Relaxed structures: Fm-3m RbF(100) on P63/mmc InGaO3(0001)

6 cells of RbF(100) on 10 of InGaO3(0001), with [03-1] along [4-510]; the film is strained by +2.9% and −0.9% in the plane and −0.1% along its normal. The learned potential PET-MAD placed the film on the substrate, for up to three pairs of terminations. DFT then relaxed up to 6 Å on each side of the interface, with the rest of the substrate held and the rest of the film rigid, and the same atoms of each slab alone.

The interface (42 F, 30 Ga, 30 In, 90 O and 42 Rb atoms), relaxed in r2SCAN+rVV10:
234
Lattice="-1.6608 -8.6296 0 9.9645 -5.753 0 0 0 51.84" pbc="T T F"
O 1.264 -8.862 6.68
O 7.907 -8.862 6.68
O -0.396 -5.986 6.68
O 6.247 -5.986 6.68
O 4.586 -3.109 6.68
Ga 2.034 -10.335 7.38
Ga 8.677 -10.335 7.38
Ga 0.373 -7.459 7.38
Ga 7.016 -7.459 7.38
Ga 5.355 -4.582 7.38
O 4.94 -10.571 9.245
O 1.704 -10.522 9.162
O 8.347 -10.522 9.162
O 3.28 -7.694 9.245
O 0.043 -7.645 9.162
O 6.686 -7.645 9.162
O 1.619 -4.818 9.245
O 5.026 -4.769 9.162
O 8.262 -4.818 9.245
O -0.042 -1.941 9.245
In 6.601 -11.53 10.2
In 4.94 -8.653 10.2
In 3.279 -5.777 10.2
In 9.922 -5.777 10.2
In 1.618 -2.9 10.2
In 3.352 -11.488 10.356
In 1.691 -8.611 10.356
In 8.334 -8.611 10.356
In 0.03 -5.734 10.356
In 6.673 -5.734 10.356
O 8.314 -12.458 11.287
O 0.01 -9.581 11.287
O 6.653 -9.581 11.287
O 4.992 -6.705 11.287
O 3.332 -3.828 11.287
O 3.31 -9.593 11.364
O 1.65 -6.716 11.364
O 8.293 -6.716 11.364
O -0.011 -3.84 11.364
O 6.632 -3.84 11.364
Ga 8.304 -12.465 13.281
O 6.643 -11.506 13.281
Ga 3.321 -9.588 13.281
Ga 6.643 -9.588 13.281
O 1.661 -8.63 13.281
O 4.982 -8.63 13.281
O 8.304 -8.629 13.281
Ga 1.661 -6.712 13.281
Ga 4.982 -6.712 13.281
Ga 8.304 -6.712 13.281
O 0 -5.753 13.281
O 3.321 -5.753 13.281
O 6.643 -5.753 13.281
Ga 0 -3.835 13.281
Ga 3.322 -3.835 13.281
Ga 6.643 -3.835 13.281
O 1.661 -2.876 13.281
O 4.982 -2.877 13.281
Ga 1.661 -0.959 13.281
O 0 0 13.281
O 8.304 -12.465 15.236
O 3.321 -9.588 15.236
O 6.643 -9.588 15.236
O 1.661 -6.712 15.236
O 4.982 -6.712 15.236
O 8.304 -6.712 15.236
O 0 -3.835 15.236
O 3.322 -3.835 15.236
O 6.643 -3.835 15.236
O 1.661 -0.959 15.236
In 6.643 -11.506 16.288
In 1.661 -8.63 16.288
In 4.982 -8.63 16.288
In 8.304 -8.629 16.288
In 0 -5.753 16.288
In 3.321 -5.753 16.288
In 6.643 -5.753 16.288
In 1.661 -2.876 16.288
In 4.982 -2.877 16.288
In 0 0 16.288
O 4.982 -10.547 17.339
O 8.304 -10.547 17.339
O 0 -7.671 17.339
O 3.321 -7.671 17.339
O 6.643 -7.671 17.339
O 1.661 -4.794 17.339
O 4.982 -4.794 17.339
O 8.304 -4.794 17.339
O 0 -1.918 17.339
O 3.322 -1.918 17.339
O 6.643 -11.506 19.294
Ga 4.982 -10.547 19.294
Ga 8.304 -10.547 19.294
O 1.661 -8.63 19.294
O 4.982 -8.63 19.294
O 8.304 -8.629 19.294
Ga 0 -7.671 19.294
Ga 3.321 -7.671 19.294
Ga 6.643 -7.671 19.294
O 0 -5.753 19.294
O 3.321 -5.753 19.294
O 6.643 -5.753 19.294
Ga 1.661 -4.794 19.294
Ga 4.982 -4.794 19.294
Ga 8.304 -4.794 19.294
O 1.661 -2.876 19.294
O 4.982 -2.877 19.294
Ga 0 -1.918 19.294
Ga 3.322 -1.918 19.294
O 0 0 19.294
O 4.907 -10.531 21.233
O 3.288 -7.681 21.188
O 1.68 -4.762 21.209
O 8.277 -4.801 21.225
O 0.026 -1.925 21.226
O 8.279 -10.553 21.26
O -0.037 -7.681 21.272
O 6.67 -7.663 21.265
O 4.989 -4.805 21.29
O 1.709 -10.545 21.369
In 4.979 -8.6 22.121
In 6.603 -11.531 22.167
In 3.296 -5.777 22.206
In 9.921 -5.792 22.241
In 0.012 -5.724 22.333
In 1.627 -2.903 22.308
In 1.647 -8.568 22.389
In 8.338 -8.605 22.4
In 4.982 -2.903 22.387
In 6.644 -5.736 22.47
O 6.576 -9.663 23.341
O 8.318 -6.677 23.347
O 1.663 -6.644 23.313
O 0.005 -3.849 23.334
O 8.251 -12.511 23.396
O 4.988 -12.347 23.373
O 4.9 -6.785 23.384
O 1.641 -0.992 23.421
O 3.273 -3.927 23.473
O 3.385 -9.135 23.557
Ga 3.928 -7.661 24.794
Ga 6.001 -10.103 25.015
Ga 7.891 -12.821 25.156
Ga 2.643 -4.469 25.162
Ga 1.565 -1.181 25.267
O 3.238 -6.115 25.654
O 6.854 -11.489 25.803
O 5.061 -8.788 25.771
O 1.813 -2.974 25.784
O -1.357 -8.54 25.874
F 1.404 -9.089 26.001
Rb 1.269 -7.076 27.947
Rb -0.174 -3.545 28.036
Rb 4.928 -6.305 28.107
Rb 3.971 -2.362 28.071
F 2.441 -4.653 28.211
F 8.68 -11.717 28.297
Rb 8.523 -5.152 28.275
Rb 5.95 -9.998 28.363
F 7.527 -7.708 28.386
F 6.206 -3.808 28.384
F 3.489 -8.592 28.517
F -0.058 -3.327 30.936
Rb 8.53 -11.511 31.023
F 0.993 -7.231 30.993
F 4.897 -6.236 31.027
F 8.798 -5.289 31.034
Rb 2.406 -4.822 30.966
F 3.696 -2.37 30.996
F 6.017 -10.105 31.091
Rb 3.49 -8.622 31.122
Rb 7.372 -7.677 31.07
Rb 6.21 -3.828 31.084
Rb 1.286 -0.955 31.116
F 8.482 -11.512 33.835
Rb 5.991 -10.073 33.835
F 3.5 -8.635 33.835
F 7.375 -7.676 33.835
Rb 1.009 -7.197 33.835
Rb 4.884 -6.238 33.835
Rb 8.759 -5.279 33.835
F 2.393 -4.8 33.835
F 6.268 -3.841 33.835
Rb -0.099 -3.361 33.835
Rb 3.777 -2.403 33.835
F 1.286 -0.964 33.835
Rb 8.482 -11.512 36.626
F 5.991 -10.073 36.626
Rb 3.5 -8.635 36.626
Rb 7.375 -7.676 36.626
F 1.009 -7.197 36.626
F 4.884 -6.238 36.626
F 8.759 -5.279 36.626
Rb 2.393 -4.8 36.626
Rb 6.268 -3.841 36.626
F -0.099 -3.361 36.626
F 3.777 -2.403 36.626
Rb 1.286 -0.964 36.626
F 8.482 -11.512 39.417
Rb 5.991 -10.073 39.417
F 3.5 -8.635 39.417
F 7.375 -7.676 39.417
Rb 1.009 -7.197 39.417
Rb 4.884 -6.238 39.417
Rb 8.759 -5.279 39.417
F 2.393 -4.8 39.417
F 6.268 -3.841 39.417
Rb -0.099 -3.361 39.417
Rb 3.777 -2.403 39.417
F 1.286 -0.964 39.417
Rb 8.492 -11.503 42.206
F 5.988 -10.067 42.237
Rb 3.51 -8.627 42.206
Rb 7.385 -7.668 42.206
F 1.006 -7.19 42.237
F 4.881 -6.231 42.237
F 8.756 -5.272 42.237
Rb 2.402 -4.791 42.206
Rb 6.277 -3.832 42.206
F -0.102 -3.355 42.237
F 3.774 -2.396 42.237
Rb 1.295 -0.956 42.206
F 8.48 -11.511 44.951
Rb 5.991 -10.072 45.003
F 3.498 -8.635 44.951
F 7.373 -7.676 44.951
Rb 1.008 -7.196 45.003
Rb 4.883 -6.237 45.003
Rb 8.758 -5.278 45.003
F 2.391 -4.799 44.951
F 6.266 -3.841 44.951
Rb -0.099 -3.36 45.003
Rb 3.776 -2.401 45.003
F 1.284 -0.964 44.951

The strained slab of Fm-3m RbF(100) alone (42 F and 42 Rb atoms), relaxed in r2SCAN+rVV10:
84
Lattice="-1.6608 -8.6296 0 9.9645 -5.753 0 0 0 30.24" pbc="T T F"
Rb 5.959 -10.162 6.742
Rb 0.977 -7.286 6.742
Rb 4.852 -6.327 6.742
Rb 8.727 -5.368 6.742
Rb -0.13 -3.45 6.742
Rb 3.745 -2.492 6.742
F 8.449 -11.6 6.795
F 3.466 -8.723 6.795
F 7.342 -7.765 6.795
F 2.359 -4.888 6.795
F 6.234 -3.929 6.795
F 1.252 -1.053 6.795
Rb 8.45 -11.601 9.545
F 5.957 -10.161 9.514
Rb 3.468 -8.725 9.545
Rb 7.343 -7.766 9.545
F 0.975 -7.285 9.514
F 4.85 -6.326 9.514
F 8.725 -5.367 9.514
Rb 2.361 -4.889 9.545
Rb 6.236 -3.93 9.545
F -0.133 -3.449 9.514
F 3.743 -2.491 9.514
Rb 1.254 -1.054 9.545
F 8.451 -11.602 12.33
Rb 5.96 -10.164 12.33
F 3.469 -8.726 12.33
F 7.344 -7.767 12.33
Rb 0.978 -7.287 12.33
Rb 4.853 -6.328 12.33
Rb 8.728 -5.37 12.33
F 2.362 -4.89 12.33
F 6.237 -3.931 12.33
Rb -0.129 -3.452 12.33
Rb 3.746 -2.493 12.33
F 1.255 -1.055 12.33
Rb 8.451 -11.602 15.122
F 5.96 -10.164 15.122
Rb 3.469 -8.726 15.122
Rb 7.344 -7.767 15.122
F 0.978 -7.287 15.122
F 4.853 -6.328 15.122
F 8.728 -5.37 15.122
Rb 2.362 -4.89 15.122
Rb 6.237 -3.931 15.122
F -0.129 -3.452 15.122
F 3.746 -2.493 15.122
Rb 1.255 -1.055 15.122
F 8.451 -11.602 17.913
Rb 5.96 -10.164 17.913
F 3.469 -8.726 17.913
F 7.344 -7.767 17.913
Rb 0.978 -7.287 17.913
Rb 4.853 -6.328 17.913
Rb 8.728 -5.37 17.913
F 2.362 -4.89 17.913
F 6.237 -3.931 17.913
Rb -0.129 -3.452 17.913
Rb 3.746 -2.493 17.913
F 1.255 -1.055 17.913
Rb 8.461 -11.594 20.701
F 5.957 -10.157 20.732
Rb 3.479 -8.717 20.701
Rb 7.354 -7.758 20.701
F 0.975 -7.281 20.732
F 4.85 -6.322 20.732
F 8.725 -5.363 20.732
Rb 2.372 -4.882 20.701
Rb 6.247 -3.923 20.701
F -0.132 -3.445 20.732
F 3.743 -2.486 20.732
Rb 1.264 -1.046 20.701
F 8.45 -11.602 23.446
F 3.467 -8.725 23.446
F 7.343 -7.767 23.446
F 2.36 -4.89 23.446
F 6.235 -3.931 23.446
F 1.253 -1.055 23.446
Rb 5.96 -10.163 23.498
Rb 0.978 -7.286 23.498
Rb 4.853 -6.327 23.498
Rb 8.728 -5.369 23.498
Rb -0.129 -3.451 23.498
Rb 3.746 -2.492 23.498
